Relaxed structures from a DFT study of the reaction BH3(g) → BH2* + H* (dissociative adsorption) at neighbouring atoms of two dimers in one row (bare Ge and bare Ge) on clean Ge(001)-2×1

They can include metastable forms and reference structures, such as a clean host or a free molecule. Learned potentials proposed many of the starting structures, and made any amorphous part.

A slab (BGe112H35), relaxed in r2SCAN+rVV10 with the first 64 atoms held:
148
Lattice="16.001 0 0 0 16.001 0 0 0 25" pbc="T T F"
H 2 0.829 6
H 6 0.829 6
H 10.001 0.829 6
H 14.001 0.829 6
H 2 3.171 6
H 6 3.171 6
H 10.001 3.171 6
H 14.001 3.171 6
H 2 4.829 6
H 6 4.829 6
H 10.001 4.829 6
H 14.001 4.829 6
H 2 7.171 6
H 6 7.171 6
H 10.001 7.171 6
H 14.001 7.171 6
H 2 8.83 6
H 6 8.83 6
H 10.001 8.83 6
H 14.001 8.83 6
H 2 11.172 6
H 6 11.172 6
H 10.001 11.172 6
H 14.001 11.172 6
H 2 12.83 6
H 6 12.83 6
H 10.001 12.83 6
H 14.001 12.83 6
H 2 15.172 6
H 6 15.172 6
H 10.001 15.172 6
H 14.001 15.172 6
Ge 2 2 7
Ge 6 2 7
Ge 10.001 2 7
Ge 14.001 2 7
Ge 2 6 7
Ge 6 6 7
Ge 10.001 6 7
Ge 14.001 6 7
Ge 2 10.001 7
Ge 6 10.001 7
Ge 10.001 10.001 7
Ge 14.001 10.001 7
Ge 2 14.001 7
Ge 6 14.001 7
Ge 10.001 14.001 7
Ge 14.001 14.001 7
Ge 0 2 8.414
Ge 4 2 8.414
Ge 8.001 2 8.414
Ge 12.001 2 8.414
Ge 0 6 8.414
Ge 4 6 8.414
Ge 8.001 6 8.414
Ge 12.001 6 8.414
Ge 0 10.001 8.414
Ge 4 10.001 8.414
Ge 8.001 10.001 8.414
Ge 12.001 10.001 8.414
Ge 0 14.001 8.414
Ge 4 14.001 8.414
Ge 8.001 14.001 8.414
Ge 12.001 14.001 8.414
Ge 4.06 0.002 9.82
Ge 7.989 -0.001 9.827
Ge 12.066 0 9.824
Ge 15.99 0.001 9.824
Ge 4.012 4 9.825
Ge 7.935 4 9.825
Ge 12.011 4 9.828
Ge 15.936 4.001 9.823
Ge 4.06 7.999 9.82
Ge 7.989 8.002 9.827
Ge 12.065 8.001 9.825
Ge 15.99 8 9.824
Ge 4.011 12 9.823
Ge 7.937 12.001 9.822
Ge 12.02 12 9.822
Ge 15.94 12.001 9.823
Ge 2.033 0 11.146
Ge 1.966 4.001 11.144
Ge 2.032 8.002 11.145
Ge 10.036 8.002 11.149
Ge 1.968 12.001 11.146
Ge 9.973 11.998 11.135
Ge 10.037 15.998 11.149
Ge 9.963 3.998 11.15
Ge 6.025 0.006 11.321
Ge 14.035 0.002 11.327
Ge 5.969 4 11.33
Ge 13.97 4 11.33
Ge 6.025 7.995 11.322
Ge 14.035 7.999 11.328
Ge 5.969 12.001 11.325
Ge 13.975 12.002 11.33
Ge 1.999 2.001 12.534
Ge 10 1.995 12.544
Ge 1.998 6.001 12.533
Ge 9.999 6.003 12.54
Ge 2.003 10.001 12.537
Ge 10.001 10.011 12.535
Ge 2.005 14.001 12.536
Ge 10.004 13.988 12.53
Ge 5.996 2 12.79
Ge 14.002 2.001 12.79
Ge 5.996 6.001 12.791
Ge 14.003 6 12.792
Ge 5.985 9.994 12.774
Ge 14.01 9.998 12.786
Ge 5.985 14.008 12.775
Ge 14.011 14.005 12.788
Ge 3.912 1.871 14.129
Ge 11.917 1.875 14.133
Ge 0.087 2.127 14.13
Ge 8.079 2.133 14.135
Ge 0.088 5.871 14.13
Ge 8.08 5.867 14.133
Ge 3.91 6.132 14.128
Ge 11.916 6.131 14.131
Ge 3.914 9.872 14.131
Ge 11.926 9.868 14.125
Ge 0.091 10.13 14.129
Ge 8.068 10.086 14.098
Ge 0.093 13.87 14.13
Ge 8.072 13.916 14.09
Ge 3.914 14.133 14.132
Ge 11.926 14.14 14.124
Ge 0.99 -0.001 14.916
Ge 8.987 0.013 14.928
Ge 3.015 4.002 14.914
Ge 11.013 4.003 14.915
Ge 0.99 8 14.915
Ge 8.987 7.988 14.928
Ge 3.026 12.003 14.926
Ge 11.089 12.004 14.933
Ge 8.641 12.005 15.571
Ge 3.382 0.001 15.748
Ge 11.383 0.002 15.75
Ge 0.625 3.999 15.743
Ge 8.623 4 15.746
Ge 3.381 8.002 15.747
Ge 11.383 8.003 15.749
Ge 0.627 12 15.748
H 6.629 12.075 17.141
B 7.795 12.052 17.481
H 8.16 11.027 18.003
H 8.213 13.082 17.951

A slab (BGe112H35), relaxed in r2SCAN+rVV10 with the first 64 atoms held:
148
Lattice="16.001 0 0 0 16.001 0 0 0 25" pbc="T T F"
H 2 0.829 6
H 6 0.829 6
H 10.001 0.829 6
H 14.001 0.829 6
H 2 3.171 6
H 6 3.171 6
H 10.001 3.171 6
H 14.001 3.171 6
H 2 4.829 6
H 6 4.829 6
H 10.001 4.829 6
H 14.001 4.829 6
H 2 7.171 6
H 6 7.171 6
H 10.001 7.171 6
H 14.001 7.171 6
H 2 8.83 6
H 6 8.83 6
H 10.001 8.83 6
H 14.001 8.83 6
H 2 11.172 6
H 6 11.172 6
H 10.001 11.172 6
H 14.001 11.172 6
H 2 12.83 6
H 6 12.83 6
H 10.001 12.83 6
H 14.001 12.83 6
H 2 15.172 6
H 6 15.172 6
H 10.001 15.172 6
H 14.001 15.172 6
Ge 2 2 7
Ge 6 2 7
Ge 10.001 2 7
Ge 14.001 2 7
Ge 2 6 7
Ge 6 6 7
Ge 10.001 6 7
Ge 14.001 6 7
Ge 2 10.001 7
Ge 6 10.001 7
Ge 10.001 10.001 7
Ge 14.001 10.001 7
Ge 2 14.001 7
Ge 6 14.001 7
Ge 10.001 14.001 7
Ge 14.001 14.001 7
Ge 0 2 8.414
Ge 4 2 8.414
Ge 8.001 2 8.414
Ge 12.001 2 8.414
Ge 0 6 8.414
Ge 4 6 8.414
Ge 8.001 6 8.414
Ge 12.001 6 8.414
Ge 0 10.001 8.414
Ge 4 10.001 8.414
Ge 8.001 10.001 8.414
Ge 12.001 10.001 8.414
Ge 0 14.001 8.414
Ge 4 14.001 8.414
Ge 8.001 14.001 8.414
Ge 12.001 14.001 8.414
Ge 4.061 0.001 9.82
Ge 7.988 -0.001 9.827
Ge 12.065 -0.001 9.825
Ge 15.99 0.001 9.823
Ge 4.011 4 9.825
Ge 7.934 4.001 9.825
Ge 12.011 4 9.828
Ge 15.936 4.001 9.823
Ge 4.061 7.999 9.82
Ge 7.988 8.001 9.826
Ge 12.067 8 9.823
Ge 15.991 8 9.823
Ge 4.01 12.001 9.824
Ge 7.935 12.001 9.822
Ge 12.019 12.001 9.823
Ge 15.939 12.001 9.823
Ge 2.033 0 11.145
Ge 1.965 4 11.145
Ge 9.963 3.995 11.149
Ge 2.034 8.001 11.146
Ge 10.037 7.996 11.145
Ge 1.967 11.999 11.147
Ge 9.972 11.998 11.136
Ge 10.035 15.994 11.151
Ge 6.025 0.006 11.323
Ge 14.035 0.004 11.327
Ge 5.968 4.002 11.331
Ge 13.97 4.002 11.33
Ge 6.025 7.995 11.322
Ge 14.036 7.999 11.327
Ge 5.968 12.002 11.326
Ge 13.974 12.002 11.329
Ge 1.999 2.001 12.535
Ge 9.999 1.993 12.543
Ge 2 6 12.534
Ge 10 5.999 12.541
Ge 2.003 10 12.538
Ge 10.003 10.004 12.527
Ge 2.003 14.001 12.534
Ge 9.997 13.984 12.538
Ge 5.996 2.001 12.791
Ge 14.002 2.002 12.791
Ge 5.996 6.002 12.793
Ge 14.004 6.002 12.792
Ge 5.983 9.995 12.773
Ge 14.012 9.998 12.784
Ge 5.984 14.008 12.779
Ge 14.012 14.006 12.786
Ge 3.911 1.873 14.131
Ge 11.916 1.88 14.13
Ge 0.086 2.131 14.13
Ge 8.078 2.14 14.135
Ge 0.089 5.872 14.13
Ge 8.083 5.873 14.133
Ge 3.91 6.135 14.131
Ge 11.918 6.137 14.132
Ge 3.914 9.871 14.134
Ge 11.926 9.868 14.117
Ge 0.09 10.13 14.13
Ge 8.07 10.091 14.089
Ge 0.092 13.872 14.128
Ge 8.066 13.92 14.108
Ge 3.911 14.134 14.131
Ge 11.928 14.148 14.122
Ge 0.989 0.002 14.914
Ge 8.989 0.022 14.929
Ge 3.013 4.004 14.916
Ge 11.014 4.009 14.915
Ge 0.99 8.001 14.917
Ge 8.988 7.996 14.927
Ge 3.022 12.002 14.921
Ge 11.093 12.009 14.918
Ge 8.655 11.996 15.573
Ge 3.379 0.003 15.748
Ge 11.384 0.008 15.749
Ge 0.622 4.001 15.745
Ge 8.624 4.007 15.747
Ge 11.385 8.011 15.75
Ge 0.625 12.001 15.747
Ge 3.381 8.003 15.752
H 6.797 11.744 17.366
B 7.994 11.818 17.543
H 8.522 10.78 17.873
H 8.385 12.819 18.091

A slab (BGe112H37), relaxed in r2SCAN+rVV10 with the first 64 atoms held:
150
Lattice="16.001 0 0 0 16.001 0 0 0 25" pbc="T T F"
H 2 0.829 6
H 6 0.829 6
H 10.001 0.829 6
H 14.001 0.829 6
H 2 3.171 6
H 6 3.171 6
H 10.001 3.171 6
H 14.001 3.171 6
H 2 4.829 6
H 6 4.829 6
H 10.001 4.829 6
H 14.001 4.829 6
H 2 7.171 6
H 6 7.171 6
H 10.001 7.171 6
H 14.001 7.171 6
H 2 8.83 6
H 6 8.83 6
H 10.001 8.83 6
H 14.001 8.83 6
H 2 11.172 6
H 6 11.172 6
H 10.001 11.172 6
H 14.001 11.172 6
H 2 12.83 6
H 6 12.83 6
H 10.001 12.83 6
H 14.001 12.83 6
H 2 15.172 6
H 6 15.172 6
H 10.001 15.172 6
H 14.001 15.172 6
Ge 2 2 7
Ge 6 2 7
Ge 10.001 2 7
Ge 14.001 2 7
Ge 2 6 7
Ge 6 6 7
Ge 10.001 6 7
Ge 14.001 6 7
Ge 2 10.001 7
Ge 6 10.001 7
Ge 10.001 10.001 7
Ge 14.001 10.001 7
Ge 2 14.001 7
Ge 6 14.001 7
Ge 10.001 14.001 7
Ge 14.001 14.001 7
Ge 0 2 8.414
Ge 4 2 8.414
Ge 8.001 2 8.414
Ge 12.001 2 8.414
Ge 0 6 8.414
Ge 4 6 8.414
Ge 8.001 6 8.414
Ge 12.001 6 8.414
Ge 0 10.001 8.414
Ge 4 10.001 8.414
Ge 8.001 10.001 8.414
Ge 12.001 10.001 8.414
Ge 0 14.001 8.414
Ge 4 14.001 8.414
Ge 8.001 14.001 8.414
Ge 12.001 14.001 8.414
Ge 4.063 0.001 9.82
Ge 7.992 0.004 9.821
Ge 12.073 0.005 9.817
Ge 15.992 0.001 9.825
Ge 4.019 3.999 9.825
Ge 7.943 3.998 9.823
Ge 12.023 3.994 9.816
Ge 15.947 3.999 9.819
Ge 4.051 7.998 9.821
Ge 7.977 8.001 9.822
Ge 12.024 8.01 9.84
Ge 15.977 8.001 9.826
Ge 4.015 11.999 9.827
Ge 7.951 12.001 9.825
Ge 12.016 11.996 9.826
Ge 15.94 12.001 9.823
Ge 10.042 0.017 11.131
Ge 1.974 4 11.144
Ge 9.984 4.007 11.131
Ge 2.022 7.999 11.145
Ge 1.968 11.998 11.147
Ge 2.037 15.999 11.145
Ge 9.988 8.045 11.185
Ge 9.978 12.003 11.155
Ge 5.976 3.999 11.331
Ge 13.98 3.994 11.318
Ge 6.018 7.982 11.319
Ge 14.008 8.007 11.324
Ge 5.982 11.982 11.324
Ge 13.975 12.004 11.33
Ge 6.032 15.999 11.32
Ge 14.036 15.997 11.33
Ge 2.006 1.999 12.533
Ge 10.01 2.013 12.536
Ge 2.002 5.998 12.535
Ge 9.973 5.998 12.495
Ge 1.99 9.998 12.537
Ge 2.014 13.999 12.536
Ge 10.083 14.026 12.487
Ge 9.95 10.05 12.594
Ge 6 1.993 12.787
Ge 14.013 2 12.786
Ge 6.015 5.989 12.798
Ge 14.021 5.995 12.768
Ge 5.986 9.976 12.777
Ge 13.995 10 12.792
Ge 5.989 13.991 12.768
Ge 14.007 14.004 12.796
Ge 8.134 13.988 14.003
Ge 3.917 1.868 14.131
Ge 11.932 1.859 14.135
Ge 0.095 2.125 14.129
Ge 8.084 2.14 14.132
Ge 0.091 5.868 14.132
Ge 8.131 5.863 14.088
Ge 11.908 6.017 14.053
Ge 3.92 6.13 14.126
Ge 3.908 9.862 14.122
Ge 11.876 10.003 14.088
Ge 0.079 10.129 14.137
Ge 0.096 13.867 14.126
Ge 3.921 14.123 14.14
Ge 11.913 14.113 14.109
Ge 8.033 9.964 14.174
Ge 9.057 0.05 14.904
Ge 10.962 3.946 14.931
Ge 3.018 4.001 14.913
Ge 0.987 7.999 14.919
Ge 3.021 11.99 14.921
Ge 0.995 15.995 14.914
Ge 8.721 7.895 15.301
Ge 11.212 7.99 15.329
Ge 11.357 12.057 15.326
Ge 8.877 12.198 15.475
Ge 0.626 3.994 15.744
Ge 8.577 4.011 15.734
Ge 3.381 7.998 15.743
Ge 0.625 12.002 15.747
Ge 3.385 15.999 15.748
Ge 11.435 15.982 15.732
H 6.34 11.417 15.957
B 7.45 11.022 16.177
H 8.232 7.862 16.755
H 11.767 7.958 16.762
H 11.902 12.039 16.765
H 7.686 10.205 17.009

A slab (BGe112H35), relaxed in r2SCAN+rVV10 with the first 64 atoms held:
148
Lattice="16.001 0 0 0 16.001 0 0 0 25" pbc="T T F"
H 2 0.829 6
H 6 0.829 6
H 10.001 0.829 6
H 14.001 0.829 6
H 2 3.171 6
H 6 3.171 6
H 10.001 3.171 6
H 14.001 3.171 6
H 2 4.829 6
H 6 4.829 6
H 10.001 4.829 6
H 14.001 4.829 6
H 2 7.171 6
H 6 7.171 6
H 10.001 7.171 6
H 14.001 7.171 6
H 2 8.83 6
H 6 8.83 6
H 10.001 8.83 6
H 14.001 8.83 6
H 2 11.172 6
H 6 11.172 6
H 10.001 11.172 6
H 14.001 11.172 6
H 2 12.83 6
H 6 12.83 6
H 10.001 12.83 6
H 14.001 12.83 6
H 2 15.172 6
H 6 15.172 6
H 10.001 15.172 6
H 14.001 15.172 6
Ge 2 2 7
Ge 6 2 7
Ge 10.001 2 7
Ge 14.001 2 7
Ge 2 6 7
Ge 6 6 7
Ge 10.001 6 7
Ge 14.001 6 7
Ge 2 10.001 7
Ge 6 10.001 7
Ge 10.001 10.001 7
Ge 14.001 10.001 7
Ge 2 14.001 7
Ge 6 14.001 7
Ge 10.001 14.001 7
Ge 14.001 14.001 7
Ge 0 2 8.414
Ge 4 2 8.414
Ge 8.001 2 8.414
Ge 12.001 2 8.414
Ge 0 6 8.414
Ge 4 6 8.414
Ge 8.001 6 8.414
Ge 12.001 6 8.414
Ge 0 10.001 8.414
Ge 4 10.001 8.414
Ge 8.001 10.001 8.414
Ge 12.001 10.001 8.414
Ge 0 14.001 8.414
Ge 4 14.001 8.414
Ge 8.001 14.001 8.414
Ge 12.001 14.001 8.414
Ge 4.057 0.002 9.815
Ge 7.984 0 9.818
Ge 12.075 0.003 9.813
Ge 15.994 0.002 9.819
Ge 4.016 4 9.825
Ge 7.944 3.999 9.826
Ge 12.021 3.994 9.818
Ge 15.939 4 9.823
Ge 4.058 7.998 9.821
Ge 7.988 8.007 9.836
Ge 12.037 8.012 9.843
Ge 15.983 7.999 9.825
Ge 4.013 11.997 9.825
Ge 7.943 11.999 9.825
Ge 12.016 11.995 9.827
Ge 15.939 11.999 9.822
Ge 2.034 0.001 11.143
Ge 10.04 0.028 11.118
Ge 1.968 4.002 11.144
Ge 9.984 4.013 11.135
Ge 2.028 7.997 11.143
Ge 1.968 11.997 11.145
Ge 10.013 8.035 11.204
Ge 9.974 11.982 11.153
Ge 6.021 0.008 11.312
Ge 14.041 0.008 11.319
Ge 5.973 4.007 11.328
Ge 13.973 4.002 11.326
Ge 6.02 7.984 11.326
Ge 14.022 7.988 11.325
Ge 5.975 11.978 11.327
Ge 13.972 11.99 11.329
Ge 2 2 12.532
Ge 10.009 2.008 12.532
Ge 2 6 12.538
Ge 9.983 5.991 12.523
Ge 1.992 9.997 12.533
Ge 2.005 14 12.529
Ge 10.037 14.018 12.466
Ge 9.937 10.06 12.642
Ge 5.953 14 12.749
Ge 5.991 2 12.78
Ge 14.003 2.002 12.786
Ge 6.021 5.993 12.806
Ge 13.98 5.993 12.796
Ge 5.986 9.977 12.791
Ge 13.999 9.984 12.789
Ge 14.026 14.006 12.764
Ge 8.084 14.015 13.986
Ge 3.911 1.875 14.127
Ge 11.921 1.877 14.132
Ge 0.086 2.131 14.126
Ge 8.074 2.161 14.117
Ge 0.076 5.866 14.123
Ge 8.131 5.89 14.093
Ge 3.922 6.132 14.127
Ge 11.889 6.125 14.125
Ge 11.921 9.773 14.145
Ge 3.904 9.859 14.127
Ge 0.082 10.12 14.127
Ge 0.094 13.872 14.122
Ge 3.904 14.127 14.137
Ge 11.936 14.156 14.074
Ge 8.013 9.898 14.211
Ge 0.987 0.003 14.911
Ge 9.019 0.065 14.902
Ge 3.013 4.007 14.911
Ge 10.988 3.998 14.899
Ge 0.982 7.99 14.916
Ge 3.012 11.988 14.912
Ge 11.249 11.978 14.904
Ge 8.816 7.865 15.361
Ge 8.835 12.195 15.412
Ge 3.378 0.005 15.745
Ge 0.622 4 15.739
Ge 8.606 4.02 15.715
Ge 3.374 7.995 15.748
Ge 0.617 11.997 15.738
Ge 11.409 15.99 15.735
Ge 11.36 7.945 15.795
B 7.581 10.913 16.248
H 6.427 11.226 16.164
H 8.104 7.804 16.726
H 7.994 10.161 17.07

A slab (BGe112H35), relaxed in r2SCAN+rVV10 with the first 64 atoms held:
148
Lattice="16.001 0 0 0 16.001 0 0 0 25" pbc="T T F"
H 2 0.829 6
H 6 0.829 6
H 10.001 0.829 6
H 14.001 0.829 6
H 2 3.171 6
H 6 3.171 6
H 10.001 3.171 6
H 14.001 3.171 6
H 2 4.829 6
H 6 4.829 6
H 10.001 4.829 6
H 14.001 4.829 6
H 2 7.171 6
H 6 7.171 6
H 10.001 7.171 6
H 14.001 7.171 6
H 2 8.83 6
H 6 8.83 6
H 10.001 8.83 6
H 14.001 8.83 6
H 2 11.172 6
H 6 11.172 6
H 10.001 11.172 6
H 14.001 11.172 6
H 2 12.83 6
H 6 12.83 6
H 10.001 12.83 6
H 14.001 12.83 6
H 2 15.172 6
H 6 15.172 6
H 10.001 15.172 6
H 14.001 15.172 6
Ge 2 2 7
Ge 6 2 7
Ge 10.001 2 7
Ge 14.001 2 7
Ge 2 6 7
Ge 6 6 7
Ge 10.001 6 7
Ge 14.001 6 7
Ge 2 10.001 7
Ge 6 10.001 7
Ge 10.001 10.001 7
Ge 14.001 10.001 7
Ge 2 14.001 7
Ge 6 14.001 7
Ge 10.001 14.001 7
Ge 14.001 14.001 7
Ge 0 2 8.414
Ge 4 2 8.414
Ge 8.001 2 8.414
Ge 12.001 2 8.414
Ge 0 6 8.414
Ge 4 6 8.414
Ge 8.001 6 8.414
Ge 12.001 6 8.414
Ge 0 10.001 8.414
Ge 4 10.001 8.414
Ge 8.001 10.001 8.414
Ge 12.001 10.001 8.414
Ge 0 14.001 8.414
Ge 4 14.001 8.414
Ge 8.001 14.001 8.414
Ge 12.001 14.001 8.414
Ge 4.056 0.002 9.816
Ge 7.983 0 9.818
Ge 12.074 0.003 9.813
Ge 15.993 0.002 9.819
Ge 4.016 4 9.825
Ge 7.945 3.999 9.826
Ge 12.022 3.993 9.818
Ge 15.94 4 9.823
Ge 4.057 7.998 9.821
Ge 7.988 8.007 9.836
Ge 12.035 8.012 9.844
Ge 15.982 7.999 9.824
Ge 4.013 11.997 9.825
Ge 7.942 12 9.825
Ge 12.015 11.995 9.826
Ge 15.939 11.999 9.822
Ge 2.032 0.002 11.144
Ge 10.039 0.028 11.117
Ge 1.969 4.001 11.145
Ge 9.986 4.007 11.136
Ge 2.027 7.996 11.142
Ge 1.968 11.998 11.146
Ge 10.012 8.033 11.209
Ge 9.974 11.986 11.152
Ge 6.02 0.007 11.313
Ge 14.04 0.009 11.319
Ge 5.973 4.005 11.329
Ge 13.973 4.002 11.326
Ge 6.019 7.982 11.324
Ge 14.022 7.989 11.323
Ge 5.974 11.978 11.327
Ge 13.972 11.992 11.329
Ge 1.998 2 12.534
Ge 10.008 2.002 12.531
Ge 2.001 5.999 12.538
Ge 9.984 5.985 12.527
Ge 1.992 9.996 12.532
Ge 2.005 14.001 12.53
Ge 10.035 14.021 12.466
Ge 9.929 10.065 12.643
Ge 5.991 1.999 12.782
Ge 14 2.002 12.786
Ge 6.02 5.991 12.806
Ge 13.983 5.994 12.795
Ge 5.982 9.974 12.787
Ge 13.999 9.985 12.787
Ge 5.952 14 12.751
Ge 14.025 14.007 12.766
Ge 8.084 14.018 13.987
Ge 3.91 1.873 14.128
Ge 11.913 1.884 14.127
Ge 0.084 2.13 14.128
Ge 8.075 2.159 14.117
Ge 0.078 5.866 14.125
Ge 8.131 5.885 14.095
Ge 3.921 6.131 14.128
Ge 11.892 6.131 14.127
Ge 11.918 9.781 14.139
Ge 3.903 9.858 14.125
Ge 0.082 10.119 14.127
Ge 0.095 13.873 14.122
Ge 3.903 14.127 14.14
Ge 11.935 14.163 14.077
Ge 8.004 9.896 14.214
Ge 0.986 0.003 14.915
Ge 9.016 0.064 14.913
Ge 3.014 4.006 14.914
Ge 10.985 4.008 14.899
Ge 0.984 7.99 14.916
Ge 3.013 11.987 14.914
Ge 11.247 11.983 14.901
Ge 8.815 7.864 15.356
Ge 8.833 12.197 15.414
Ge 3.377 0.005 15.748
Ge 11.412 -0.001 15.739
Ge 0.622 4 15.741
Ge 8.605 4.018 15.716
Ge 3.376 7.996 15.747
Ge 0.617 11.997 15.737
Ge 11.358 7.953 15.787
H 6.405 11.271 16.113
B 7.548 10.928 16.222
H 8.11 7.808 16.725
H 7.923 10.169 17.055

A slab (BGe112H35), relaxed in r2SCAN+rVV10 with the first 64 atoms held:
148
Lattice="16.001 0 0 0 16.001 0 0 0 25" pbc="T T F"
H 2 0.829 6
H 6 0.829 6
H 10.001 0.829 6
H 14.001 0.829 6
H 2 3.171 6
H 6 3.171 6
H 10.001 3.171 6
H 14.001 3.171 6
H 2 4.829 6
H 6 4.829 6
H 10.001 4.829 6
H 14.001 4.829 6
H 2 7.171 6
H 6 7.171 6
H 10.001 7.171 6
H 14.001 7.171 6
H 2 8.83 6
H 6 8.83 6
H 10.001 8.83 6
H 14.001 8.83 6
H 2 11.172 6
H 6 11.172 6
H 10.001 11.172 6
H 14.001 11.172 6
H 2 12.83 6
H 6 12.83 6
H 10.001 12.83 6
H 14.001 12.83 6
H 2 15.172 6
H 6 15.172 6
H 10.001 15.172 6
H 14.001 15.172 6
Ge 2 2 7
Ge 6 2 7
Ge 10.001 2 7
Ge 14.001 2 7
Ge 2 6 7
Ge 6 6 7
Ge 10.001 6 7
Ge 14.001 6 7
Ge 2 10.001 7
Ge 6 10.001 7
Ge 10.001 10.001 7
Ge 14.001 10.001 7
Ge 2 14.001 7
Ge 6 14.001 7
Ge 10.001 14.001 7
Ge 14.001 14.001 7
Ge 0 2 8.414
Ge 4 2 8.414
Ge 8.001 2 8.414
Ge 12.001 2 8.414
Ge 0 6 8.414
Ge 4 6 8.414
Ge 8.001 6 8.414
Ge 12.001 6 8.414
Ge 0 10.001 8.414
Ge 4 10.001 8.414
Ge 8.001 10.001 8.414
Ge 12.001 10.001 8.414
Ge 0 14.001 8.414
Ge 4 14.001 8.414
Ge 8.001 14.001 8.414
Ge 12.001 14.001 8.414
Ge 4.055 0.005 9.814
Ge 7.984 0 9.82
Ge 12.072 0.001 9.817
Ge 15.992 0.001 9.819
Ge 4.022 4.003 9.829
Ge 7.944 3.999 9.828
Ge 12.023 3.991 9.819
Ge 15.947 3.999 9.821
Ge 4.064 8 9.823
Ge 7.988 8.006 9.833
Ge 12.056 8.008 9.833
Ge 15.989 8 9.825
Ge 4.002 12.003 9.819
Ge 7.942 11.998 9.823
Ge 12.001 11.991 9.835
Ge 15.932 11.999 9.823
Ge 2.031 0.004 11.143
Ge 1.974 4.008 11.147
Ge 9.985 3.98 11.138
Ge 2.034 8 11.145
Ge 1.961 11.999 11.147
Ge 10.039 15.999 11.127
Ge 10.031 7.983 11.171
Ge 9.957 11.931 11.175
Ge 6.018 0.03 11.311
Ge 14.039 0.004 11.321
Ge 5.979 4.032 11.341
Ge 13.98 3.995 11.318
Ge 6.025 8.003 11.332
Ge 14.031 7.991 11.326
Ge 5.964 12.008 11.309
Ge 13.964 11.99 11.329
Ge 2.003 2.004 12.53
Ge 10.012 1.976 12.546
Ge 2.012 6.004 12.546
Ge 10.005 5.964 12.513
Ge 1.988 9.999 12.537
Ge 1.999 14.004 12.529
Ge 10.009 13.979 12.477
Ge 9.924 9.957 12.632
Ge 5.956 14.027 12.743
Ge 5.993 2.022 12.785
Ge 14.009 2 12.784
Ge 6.034 6.023 12.827
Ge 13.999 5.985 12.78
Ge 5.965 10.021 12.766
Ge 13.989 9.988 12.792
Ge 14.019 14.002 12.771
Ge 8.07 14.082 14.006
Ge 3.91 1.892 14.127
Ge 11.93 1.871 14.134
Ge 0.091 2.132 14.125
Ge 8.071 2.209 14.134
Ge 0.08 5.866 14.121
Ge 8.168 5.951 14.092
Ge 11.916 6.113 14.102
Ge 3.931 6.155 14.145
Ge 11.909 9.783 14.149
Ge 3.902 9.875 14.127
Ge 0.074 10.121 14.128
Ge 0.091 13.872 14.127
Ge 3.905 14.147 14.131
Ge 11.92 14.144 14.074
Ge 7.978 10.022 14.186
Ge 0.987 0.003 14.912
Ge 9.018 0.124 14.92
Ge 3.017 4.026 14.916
Ge 11.006 3.997 14.9
Ge 0.973 7.992 14.912
Ge 3.016 12.008 14.905
Ge 11.195 11.981 14.897
Ge 8.724 12.098 15.248
Ge 8.925 7.821 15.474
Ge 3.379 0.019 15.744
Ge 0.624 4.003 15.739
Ge 8.625 4.067 15.715
Ge 0.627 11.997 15.736
Ge 11.41 15.988 15.734
Ge 11.458 7.927 15.796
Ge 3.364 8.019 15.756
H 6.361 8.591 15.977
B 7.478 8.982 16.178
H 8.398 12.18 16.744
H 7.704 9.824 16.992
